Relaxed structures: amorphous In54Sn40Si6 oxide

A learned potential made each cell by melting and quenching, and DFT then relaxed it at 0 K.

A cell of the glass, with its volume free (In20O64Si2Sn15), relaxed in r2SCAN+rVV10:
101
Lattice="10.9545 0 0 0 10.9545 0 0 0 10.9545" pbc="T T T"
O 9.962 4.514 0.444
Sn 4.757 1.295 0.482
Si 7.329 6.922 0.474
In 10.711 8.944 0.616
In 7.469 10.298 0.592
O 1.067 2.943 0.654
O 3.16 0.25 0.881
Sn 0.963 5.063 0.993
Sn 10.438 1.655 1.124
O 5.081 3.113 1.231
O 7.759 3.1 1.288
O 7.064 8.331 1.303
O 0.5 10.923 1.454
O 5.892 0.161 1.784
O 8.793 0.591 1.788
O 7.852 6.11 1.832
O 1.313 8.01 1.792
O 3.83 6.903 2.135
Sn 8.987 4.414 2.184
O 2.158 4.685 2.55
O 9.578 8.591 2.473
Si 2.747 7.995 2.612
In 2.164 0.245 2.841
O 10.324 2.877 2.76
O 10.68 5.521 2.82
In 6.413 2.873 2.917
O 3.363 9.439 2.971
Sn 7.666 7.74 3.191
In 9.391 10.575 3.46
O 4.072 1.029 3.607
In 10.923 7.473 3.663
O 7.361 9.65 3.723
Sn 5.555 10.626 3.689
O 7.871 4.178 3.806
In 3.918 5.668 3.786
O 4.855 3.836 3.897
Sn 0.886 3.856 3.897
O 1.809 2.095 4.005
O 2.088 7.281 4.028
O 6.027 7.078 4.074
O 0.554 10.469 4.091
O 6.642 1.326 4.335
O 8.927 7.03 4.645
Sn 3.649 2.581 4.903
O 2.522 4.36 5.18
O 4.936 9.5 5.254
O 9.285 0.172 5.415
O 10.577 4.303 5.388
In 8.538 5.122 5.518
O 0.09 8.296 5.62
O 4.03 6.613 5.776
Sn 5.821 7.672 5.986
In 7.69 1.323 6.148
In 2.158 7.766 6.063
Sn 0.254 10.536 6.065
O 3.356 1.253 6.345
O 6.908 6.034 6.566
O 2.161 9.754 6.619
O 8.245 3.31 6.691
O 4.864 3.563 6.66
In 9.312 7.975 6.827
O 7.392 8.771 6.828
Sn 4.064 10.396 6.855
O 5.861 0.56 7.098
In 10.402 3.232 7.132
In 3.294 5.025 7.129
O 0.056 1.267 7.247
O 9.614 6.107 7.613
O 4.774 8.495 7.613
O 1.898 6.512 7.661
O 10.286 9.675 7.67
In 6.514 4.472 7.813
O 2.447 3.295 7.959
In 4.311 2.091 8.141
O 8.315 0.799 8.195
In 6.907 10.232 8.373
O 4.703 5.735 8.706
O 3.921 0.028 8.788
O 0.019 4.014 8.936
Sn 10.136 0.244 8.993
O 5.774 3.208 9.299
O 8.051 4.388 9.278
Sn 5.079 7.609 9.454
Sn 9.646 5.526 9.573
In 1.835 7.139 9.599
O 1.035 0.888 9.656
Sn 1.58 2.857 9.675
O 0.902 9.053 9.842
O 6.433 8.982 9.879
In 2.477 10.31 10.118
O 3.533 2.435 10.178
In 7.65 2.565 10.19
O 6.424 0.802 10.312
O 9.604 1.806 10.275
O 8.473 7.014 10.319
O 3.438 8.266 10.272
O 9.238 9.955 10.395
O 2.471 5.12 10.526
In 4.535 4.468 10.624
O 0.176 6.57 10.685
O 5.905 6.305 10.898

A cell of the glass, with its volume free (In20O64Si2Sn15), relaxed in r2SCAN+rVV10:
101
Lattice="11.0251 0 0 0 11.0251 0 0 0 11.0251" pbc="T T T"
O 10.939 10.882 0.122
O 4.782 2.266 0.41
In 2.79 6.53 0.648
Sn 5.53 4.155 0.684
O 10.09 3.059 0.8
O 1.924 4.564 0.824
Sn 8.526 9.454 0.78
O 7.414 3.753 0.875
Sn 1.522 10.079 0.948
In 5.544 0.208 1.258
O 3.214 0.188 1.447
O 9.913 5.608 1.447
In 2.984 2.586 1.573
O 8.954 0.119 1.709
O 2.14 8.353 1.661
O 7.301 8.244 1.77
In 8.519 2.131 1.933
O 10.137 8.905 1.97
Sn 0.355 4.349 2.175
O 4.576 4.116 2.413
O 6.612 1.6 2.46
O 3.637 6.687 2.611
O 1.322 2.657 2.753
O 0.892 6.223 2.923
O 1.179 10.678 2.908
In 9.939 7.063 2.956
O 5.253 10.028 2.961
Sn 10.191 10.568 3.357
O 3.989 1.745 3.501
Sn 3.351 10.817 3.503
O 9.722 1.545 3.604
Sn 2.125 7.664 3.616
Sn 6.864 8.542 3.674
O 10.508 4.4 4.074
Sn 4.184 5.461 4.051
O 8.402 9.884 4.083
In 6 2.549 4.177
O 8.302 7.022 4.226
O 0.293 8.357 4.245
O 7.893 3.652 4.437
O 2.44 4.547 4.467
O 5.612 7.037 4.529
O 3.256 9.127 4.554
In 2.341 2.532 4.698
O 5.526 4.418 4.99
Sn 9.627 2.855 5.097
O 2.606 0.521 5.349
In 7.31 5.524 5.391
O 3.133 6.848 5.386
O 6.41 9.2 5.542
O 10.465 10.525 5.541
In 0.712 4.888 5.738
O 6.27 1.209 5.819
O 0.53 2.448 5.797
In 7.974 10.69 5.938
Sn 4.637 8.311 5.956
Sn 10.926 8.608 6.171
O 8.794 1.631 6.415
O 3.87 2.87 6.392
In 4.332 0.862 6.629
O 0.566 6.793 6.574
O 9.748 4.309 6.694
In 0.859 0.64 6.855
O 7.25 6.411 7.259
O 4.746 9.994 7.293
O 1.817 4.524 7.447
O 4.452 5.455 7.424
O 1.195 9.467 7.436
O 6.207 3.648 7.517
Si 4.579 3.839 7.503
In 2.437 6.463 7.58
O 9.494 8.606 7.566
Sn 7.308 2.016 7.722
O 3.943 7.828 7.904
O 7.746 10.967 8.015
O 2.687 0.678 8.092
Si 9.769 4.131 8.31
O 10.692 0.613 8.563
O 5.629 1.237 8.627
In 3.019 9.622 8.645
Sn 8.393 7.294 8.691
O 8.54 3.194 8.897
In 5.586 6.418 8.907
O 3.936 3.487 8.996
O 9.716 5.63 9.013
O 6.583 8.337 8.953
Sn 6.161 10.266 9.047
O 0.018 3.461 9.087
In 10.773 9.678 9.225
In 1.947 4.195 9.572
In 3.779 1.492 9.702
O 2.169 6.293 9.703
O 7.372 6.11 10.061
O 1.656 9.212 10.139
O 4.416 10.425 10.133
O 9.267 8.532 10.179
In 10.958 1.757 10.315
O 2.009 2.185 10.643
O 4.694 5.693 10.8
In 8.834 4.873 10.901
O 7.022 10.582 10.908

A cell of the glass, with its volume free (In20O64Si3Sn14), relaxed in r2SCAN+rVV10:
101
Lattice="10.9367 0 0 0 10.9367 0 0 0 10.9367" pbc="T T T"
O 10.377 9.194 0.045
In 5.659 10.569 0.183
O 4.444 1.416 0.412
Si 8.325 1.687 0.437
Sn 0.259 0.129 0.564
O 4.489 7.155 0.766
Sn 10.638 7.28 0.885
O 7.423 0.391 0.964
O 1.311 1.723 1.028
O 2.944 4.001 0.983
In 0.709 3.703 1.299
O 10.345 5.397 1.448
Sn 5.553 5.503 1.541
In 8.403 9.57 1.563
O 8.677 2.673 1.677
O 1.504 7.386 1.686
In 3.182 8.639 1.93
In 3.131 0.905 1.981
O 1.668 10.218 2.039
O 7.351 6.015 2.051
O 4.568 10.182 2.184
O 9.959 0.015 2.304
O 5.273 3.566 2.427
O 9.539 7.978 2.37
In 8.846 4.604 2.683
O 6.981 8.993 3.012
Sn 3.348 4.027 3.05
O 4.285 5.902 3.066
O 1.56 4.812 3.274
O 2.435 2.251 3.407
O 10.467 3.239 3.404
In 9.057 1.71 3.649
O 7.121 1.042 3.746
In 1.147 6.814 3.665
In 7.945 7.369 3.813
In 0.288 10.404 3.901
O 2.977 7.885 4.03
In 5.828 10.323 4.071
O 4.597 1.098 4.213
Sn 5.981 2.644 4.173
O 7.649 3.708 4.153
O 9.239 5.839 4.485
Sn 4.63 6.871 4.817
O 0.547 8.571 4.829
O 4.181 3.656 4.948
O 6.489 6.284 5.001
O 9.79 0.401 5.114
O 2.014 10.895 5.052
In 0.293 4.054 5.184
Sn 3.003 1.694 5.337
O 8.792 8.492 5.374
O 4.9 8.78 5.367
O 0.701 6.079 5.529
In 2.449 9.029 5.845
In 7.928 4.917 5.997
O 6.255 2.862 6.223
O 1.745 2.952 6.215
O 9.427 3.282 6.16
O 6.485 10.673 6.233
Sn 10.293 7.491 6.253
O 3.799 6.127 6.461
In 8.602 10.262 6.525
O 3.98 1.209 7.043
In 4.72 4.241 7.038
O 9.201 6.222 7.417
O 1.188 7.855 7.412
In 5.455 9.125 7.396
Sn 6.028 1.297 7.485
Si 9.337 2.37 7.537
O 8.142 1.241 7.596
O 10.03 9.187 7.648
O 3.4 9.352 7.639
O 6.558 5.161 7.711
O 0.64 4.9 7.757
O 7.395 8.622 7.821
O 10.717 1.719 7.948
In 2.307 6.139 7.98
In 1.313 3.009 8.4
O 8.833 3.609 8.559
O 5.43 2.853 8.739
O 3.289 4.37 8.654
In 3.275 0.053 8.92
O 5.497 10.85 8.927
Sn 10.057 5.213 9.029
O 5.26 7.485 9.129
Sn 0.411 8.83 9.062
Sn 6.99 4.089 9.38
Sn 7.292 7.514 9.398
O 2.641 1.916 9.485
O 2.615 7.285 9.705
O 10.717 6.989 9.818
O 1.357 10.421 9.751
O 8.13 5.781 9.994
O 0.242 3.974 10.173
Si 4.061 7.767 10.216
Sn 3.974 3.156 10.33
O 7.316 2.463 10.412
O 3.914 9.372 10.593
O 9.641 1.064 10.662
O 5.465 4.636 10.678
O 7.176 8.787 10.91

A cell of the glass, with its volume free (In20O64Si2Sn15), relaxed in r2SCAN+rVV10:
101
Lattice="10.8976 0 0 0 10.8976 0 0 0 10.8976" pbc="T T T"
O 9.066 4.042 0.049
O 4.33 3.952 0.316
In 1.83 1.32 0.369
O 4.842 7.612 0.549
O 9.946 6.486 0.638
Sn 3.245 5.77 0.771
O 2.151 7.513 0.847
O 7.35 6.703 0.954
In 4.911 9.736 0.995
Sn 5.067 2.047 1.091
Sn 10.721 4.535 1.093
O 0.747 10.62 1.199
O 9.205 9.684 1.338
O 0.853 2.847 1.446
Si 5.947 7.123 1.671
O 3.29 1.821 1.988
In 9.081 7.752 2.033
O 5.845 0.404 2.081
O 5.077 5.885 2.29
In 1.838 8.929 2.345
O 2.39 5.024 2.459
O 3.583 9.983 2.542
O 6.028 2.984 2.578
O 6.226 8.419 2.616
In 10.26 0.052 2.806
O 9.355 1.893 2.979
Sn 2.259 3.121 2.998
O 10.598 4.962 3.051
O 0.103 7.92 3.113
Sn 7.555 2.267 3.689
O 2.772 7.544 3.697
O 8.352 7.2 3.833
In 5.564 4.672 3.925
Sn 4.857 10.775 3.86
O 1.105 1.889 3.981
O 7.676 4.283 3.969
In 1.302 6.07 4.01
O 1.067 10.211 4.033
O 3.73 3.549 4.355
O 9.366 9.97 4.49
O 6.529 0.721 4.654
In 9.177 5.524 4.68
In 6.901 8.254 4.781
In 10.362 2.529 5.049
Sn 0.055 8.756 5.06
O 5.007 9.127 5.05
O 3.957 0.89 5.273
O 5.634 6.473 5.351
Sn 3.717 7.587 5.437
In 1.948 0.568 5.488
O 8.406 2.048 5.535
O 10.687 4.405 5.638
O 2.802 5.709 5.613
O 10.88 6.826 5.588
O 5.833 3.757 5.973
O 2.093 8.842 6.043
In 8.884 0.036 6.378
O 1.898 2.582 6.44
Sn 3.454 3.827 6.367
O 10.763 1.031 6.528
In 6.014 1.597 6.531
O 8.252 6.146 6.512
O 7.637 9.216 6.492
O 10.509 9.171 7.035
Sn 6.487 5.456 7.085
In 0.144 5.362 7.444
O 3.953 7.359 7.456
O 2.05 0.186 7.645
O 4.408 2.356 7.721
O 4.557 5.03 7.777
In 8.714 7.979 7.774
O 7.797 1.317 7.901
O 2.186 4.729 7.911
Sn 1.556 9.088 7.996
O 5.521 10.883 7.982
Sn 0.909 1.991 8.12
Si 3.081 6.102 8.206
O 10.435 3.45 8.338
O 1.595 7.031 8.325
O 6.779 6.956 8.64
Sn 3.756 0.521 8.789
O 7.141 4.281 8.807
O 9.81 6.484 8.832
O 3.318 9.386 9.085
O 8.642 9.666 9.11
In 5.018 8.043 9.24
In 5.087 3.632 9.316
Sn 7.062 0.112 9.391
O 2.502 2.109 9.425
In 8.749 2.7 9.359
O 0.114 1.064 9.744
O 3.702 6.249 9.725
O 0.443 9.086 9.723
In 8.182 5.818 10.127
O 6.063 1.948 10.219
In 0.637 7.09 10.306
O 6.141 9.511 10.275
Sn 9.989 10.396 10.499
O 8.494 0.963 10.581
O 3.923 0.484 10.838
O 1.354 5.141 10.797

A cell of the glass, with its volume free (In20O64Si2Sn15), relaxed in r2SCAN+rVV10:
101
Lattice="10.888 0 0 0 10.888 0 0 0 10.888" pbc="T T T"
Si 9.987 3.526 0.025
Sn 8.086 7.728 0.333
O 8.477 3.149 0.551
Sn 1.982 1.8 0.708
O 1.764 6.617 0.681
In 10.472 10.532 0.755
O 4.555 6.72 0.918
Sn 6.532 4.024 1.007
O 10.663 4.598 0.993
O 9.825 6.996 1.096
Si 4.744 10.718 1.156
Sn 3.174 5.245 1.251
O 3.899 9.321 1.412
O 3.616 0.96 1.588
O 1.061 9.16 1.593
O 2.058 3.565 1.664
O 4.647 3.847 1.662
In 7.868 1.138 1.795
O 0.515 1.191 1.871
O 7.369 8.103 2.137
O 6.022 10.835 2.174
In 5.646 6.971 2.585
O 9.233 10.635 2.591
O 6.858 5.119 2.688
In 0.343 7.497 2.664
O 6.649 2.492 2.887
O 9.414 2.543 3.125
In 0.228 3.928 3.051
In 2.669 9.696 3.114
O 1.2 5.678 3.229
O 3.886 5.828 3.257
Sn 10.554 0.934 3.724
In 4.785 3.955 3.772
O 2.039 7.961 4.015
In 5.756 0.723 4.123
In 7.954 3.824 4.109
In 7.835 8.745 4.135
O 9.931 8.076 4.244
O 1.133 10.535 4.152
O 5.676 7.936 4.349
O 9.617 5.005 4.35
O 0.907 2.446 4.457
O 4.054 10.427 4.576
Sn 2.468 6.142 4.763
O 2.987 4.143 4.996
O 7.235 10.523 5.006
O 4.672 2.223 5.131
O 6.04 4.768 5.422
O 9.929 0.325 5.501
O 7.469 2.393 5.647
Sn 2.495 2.384 5.69
Sn 9.746 6.544 5.661
O 7.79 7.211 5.69
In 0.377 9.624 5.87
O 0.905 6.044 6.118
Sn 5.754 6.932 6.101
O 3.713 6.487 6.361
Sn 3.763 9.938 6.498
In 8.276 0.609 6.634
O 2.343 0.656 6.62
Sn 5.997 3.177 6.722
O 2.14 8.868 6.675
O 10.293 8.045 6.937
O 5.367 8.765 6.952
O 9.098 5.218 7.093
O 1.393 2.935 7.434
O 4.259 3.024 7.675
In 10.456 3.83 7.712
In 1.887 7.156 7.786
O 10.872 10.424 7.942
O 6.139 6.248 8
O 8.088 9.846 7.983
O 6.553 1.191 8.075
O 9.333 2.035 8.054
O 4.23 10.716 8.248
O 7.106 3.704 8.367
In 1.308 0.926 8.555
In 2.733 4.056 8.721
Sn 7.867 5.511 8.71
Sn 9.757 8.928 8.659
In 6.116 9.74 8.719
O 1.058 5.344 8.858
O 3.364 7.867 9.205
In 4.72 1.582 9.3
Sn 7.851 2.025 9.447
O 9.008 7.025 9.382
O 0.622 7.978 9.466
O 9.588 4.479 9.604
O 2.765 2.18 9.76
In 5.01 6.716 9.783
O 3.843 4.935 10.137
O 6.481 8.243 10.121
O 0.156 2.422 10.38
Sn 0.076 6.243 10.478
O 1.492 10.85 10.469
O 5.285 10.831 10.537
O 6.174 2.518 10.582
O 9.3 9.227 10.596
O 7.048 5.627 10.669
O 8.514 0.69 10.764
In 2.317 8.714 10.797

A cell of the glass, with its volume free (In20O64Si2Sn15), relaxed in r2SCAN+rVV10:
101
Lattice="10.9239 0 0 0 10.9239 0 0 0 10.9239" pbc="T T T"
O 7.814 1.343 0.089
O 9.953 6.094 0.076
O 8.996 8.824 0.087
O 1.19 3.093 0.334
Sn 1.487 9.728 0.446
Sn 4.789 3.768 0.578
O 2.967 8.317 0.634
O 6.113 10.278 0.695
O 9.321 3.537 0.808
O 6.728 4.021 0.852
Sn 0.07 4.615 1.164
O 4.735 5.807 1.152
In 8.26 10.351 1.359
O 1.805 5.72 1.543
O 2.795 10.913 1.475
Sn 9.678 7.499 1.607
O 7.69 6.666 1.723
O 0.652 8.442 1.741
Sn 7.79 2.553 1.773
In 1.857 1.813 1.902
O 5.053 8.359 2.04
O 9.221 1.132 2.332
O 3.565 3.389 2.254
O 5.906 1.958 2.354
In 5.01 10.631 2.591
O 10.223 5.841 2.67
Sn 5.915 6.712 2.697
O 0.819 3.54 2.847
In 2.675 8.203 2.783
O 9.18 9.016 2.801
O 7.028 10.477 3.138
Sn 2.367 4.838 3.278
O 8.27 3.407 3.485
O 5.878 4.825 3.51
O 1.083 0.677 3.624
O 3.435 6.525 3.845
Sn 4.8 2.748 3.86
O 3.878 1.051 3.957
Sn 10.16 1.215 4.058
O 3.9 9.458 4.054
Si 7.149 4.201 4.354
O 6.483 7.789 4.42
Sn 8.011 9.276 4.419
In 10.15 4.895 4.494
O 3.247 3.706 4.85
O 1.205 5.535 4.787
O 1.523 8.585 4.772
O 8.091 5.359 4.91
In 2.451 10.714 5.043
O 10.498 2.852 5.058
O 6.269 3.091 5.201
O 9.485 10.704 5.24
O 9.144 7.954 5.476
Sn 2.318 6.93 5.72
In 5.288 9.142 5.723
O 6.958 10.298 5.851
In 10.757 9.002 6.21
Si 3.062 3.931 6.497
In 8.032 6.552 6.601
O 3.872 7.923 6.633
O 9.981 5.214 6.664
O 3.843 10.591 6.707
O 8.271 2.406 6.818
O 3.34 5.501 6.803
O 1.104 10.571 6.813
O 6.348 5.301 6.994
In 10.272 3.091 7.067
O 1.625 3.514 7.119
O 4.223 3.052 7.208
O 0.944 7.374 7.194
In 8.14 0.361 7.257
O 6.718 8.034 7.442
In 6.524 3.337 7.509
In 5.128 6.584 7.903
O 9.678 9.645 8.018
In 3.934 1.199 8.165
O 6.068 1.435 8.219
In 3.153 9.145 8.211
O 9.939 1.397 8.422
Sn 10.83 5.991 8.362
O 9.043 6.852 8.531
Sn 0.411 0.028 8.763
O 2.017 1.378 8.921
O 10.581 3.971 8.977
Sn 8.143 8.558 9.122
O 7.423 10.391 9.086
O 7.648 4.074 9.23
In 1.839 3.491 9.326
O 3.996 7.473 9.326
O 1.476 9.303 9.364
O 1.45 5.695 9.513
O 4.48 10.272 9.458
In 9.088 2.692 9.842
O 3.699 4.437 9.967
O 6.712 7.338 10.037
Sn 6.072 0.621 10.08
O 4.684 1.982 10.58
In 7.775 5.585 10.74
O 0.144 0.161 10.819
In 2.96 6.297 10.792
In 5.104 8.541 10.862
